Relaxed surfaces of Ti2ZnN (P63/mmc)

Miller indices refer to the conventional cell with roughly a = 3.0 Å, c = 13.4 Å. A slab's termination, or an adsorbate's site, needn't be the most stable one. Unless it was free, the lattice is the bulk crystal's, which may come from another functional.

A (0001) slab (2 N, 4 Ti and 2 Zn atoms), relaxed in r2SCAN with the first 3 atoms held:
8
Lattice="3.0049 0 0 -1.5024 2.6023 0 0 0 25.8021" pbc="T T F"
Zn 1.502 0.867 11.801
Ti 0 1.735 14.002
N 0 0 15.126
Ti 1.502 0.867 7.33
N 0 0 8.468
Ti 0 1.735 9.586
Ti 1.502 0.867 16.276
Zn 0 1.735 18.392

A (10-10) slab (8 N, 16 Ti and 8 Zn atoms), relaxed in r2SCAN:
32
Lattice="3.0049 0 0 0 13.3032 0 0 0 25.9766" pbc="T T F"
Ti 0 7.746 8.419
Ti 0 12.208 8.419
Zn 1.502 9.977 8.557
N 1.502 0.137 9.006
N 1.502 6.514 9.006
Ti 0 1.16 9.97
Ti 0 5.492 9.97
Zn 0 9.977 10.604
Ti 1.502 7.725 10.803
Ti 1.502 12.23 10.803
Zn 1.502 3.326 10.938
N 0 0.063 11.686
N 0 6.589 11.686
Ti 1.502 1.14 12.606
Ti 1.502 5.512 12.606
Zn 1.502 9.977 12.705
Zn 0 3.326 13.272
Ti 0 7.791 13.371
Ti 0 12.164 13.371
N 1.502 6.714 14.29
N 1.502 13.241 14.29
Zn 0 9.977 15.038
Ti 0 1.074 15.174
Ti 0 5.578 15.174
Zn 1.502 3.326 15.373
Ti 1.502 7.811 16.007
Ti 1.502 12.144 16.007
N 0 6.789 16.97
N 0 13.166 16.97
Zn 0 3.326 17.42
Ti 1.502 1.095 17.558
Ti 1.502 5.557 17.558

A (10-11) slab (10 N, 20 Ti and 10 Zn atoms), relaxed in r2SCAN with the first 17 atoms held:
40
Lattice="3.0049 0 0 1.5024 13.5553 0 0 0 28.3239" pbc="T T F"
Ti 3.005 6.299 11.613
Ti 1.502 12.994 12.038
N 1.502 5.029 12.248
Ti 3.005 10.62 12.458
Ti 3.005 3.759 12.883
Zn 1.502 1.432 13.312
N 1.502 11.557 13.525
Zn 3.005 8.127 13.738
Ti 1.502 5.8 14.167
Ti 3.005 12.494 14.592
N 3.005 4.53 14.802
Ti 1.502 10.12 15.012
Ti 1.502 3.259 15.437
Zn 3.005 0.933 15.866
N 3.005 11.057 16.079
Zn 1.502 7.627 16.292
Ti 3.005 5.3 16.72
Ti 3.005 11.517 7.629
N 1.502 12.629 8.339
Zn 3.005 9.021 8.841
Ti 1.502 6.759 9.188
Ti 3.005 13.478 9.478
N 3.005 5.472 9.604
Ti 1.502 11.117 9.902
Ti 1.502 4.264 10.347
Zn 3.005 1.916 10.821
N 3.005 12.079 10.981
Zn 1.502 8.625 11.251
Ti 1.502 12.015 17.144
N 1.502 4.051 17.361
Ti 3.005 9.668 17.632
Zn 1.502 0.544 17.999
Ti 3.005 2.796 18.042
Zn 3.005 7.095 18.623
N 1.502 10.575 18.718
Ti 1.502 4.837 19.272
Ti 3.005 11.611 19.556
Zn 3.005 0.211 20.012
N 3.005 3.663 20.037
Ti 1.502 2.365 20.422

A (20-21) slab (16 N, 32 Ti and 16 Zn atoms), relaxed in r2SCAN with the first 28 atoms held:
64
Lattice="3.0049 0 0 1.5024 26.7333 0 0 0 26.7879" pbc="T T F"
Ti 1.502 24.938 11.235
Zn 1.502 9.339 11.452
N 3.005 19.353 11.56
Zn 3.005 2.634 11.668
Ti 1.502 13.768 11.886
Ti 3.005 7.064 12.101
N 3.005 25.973 12.208
Ti 1.502 18.15 12.314
Ti 3.005 11.445 12.53
Zn 1.502 22.579 12.747
N 1.502 5.86 12.855
Zn 3.005 15.874 12.963
Ti 3.005 0.275 13.18
Ti 3.005 20.304 13.396
N 1.502 12.48 13.503
Ti 3.005 4.656 13.609
Ti 3.005 24.685 13.825
Zn 3.005 9.086 14.042
N 1.502 19.1 14.15
Zn 1.502 2.381 14.258
Ti 3.005 13.515 14.475
Ti 1.502 6.811 14.691
N 1.502 25.72 14.798
Ti 3.005 17.896 14.904
Ti 1.502 11.192 15.12
Zn 3.005 22.326 15.337
N 3.005 5.607 15.445
Zn 1.502 15.621 15.553
Ti 3.005 11.894 7.627
N 1.502 13.064 8.235
Ti 3.005 20.74 8.378
Zn 1.502 22.957 8.569
Ti 3.005 25.167 8.827
N 1.502 19.475 8.869
Zn 3.005 9.512 9.046
Ti 3.005 14.007 9.296
N 1.502 26.314 9.543
Ti 1.502 7.292 9.635
Ti 3.005 18.37 9.742
Ti 1.502 11.695 9.93
N 3.005 6.054 10.171
Zn 1.502 16.102 10.472
Ti 1.502 0.512 10.598
Zn 3.005 22.774 10.608
Ti 1.502 20.528 10.768
N 3.005 12.752 10.919
Ti 1.502 4.932 11.03
Ti 1.502 -0.002 15.796
Ti 1.502 20.044 15.967
Ti 1.502 4.425 16.231
N 3.005 12.195 16.151
Zn 3.005 2.172 16.394
Zn 1.502 8.755 16.424
Ti 1.502 24.433 16.408
N 3.005 18.928 16.835
Ti 1.502 13.253 16.946
Ti 3.005 6.562 17.278
Ti 1.502 17.699 17.374
N 3.005 25.353 17.474
Zn 3.005 15.433 17.672
N 1.502 5.459 18.143
Ti 1.502 26.499 18.192
Zn 1.502 1.98 18.431
Ti 3.005 4.194 18.63
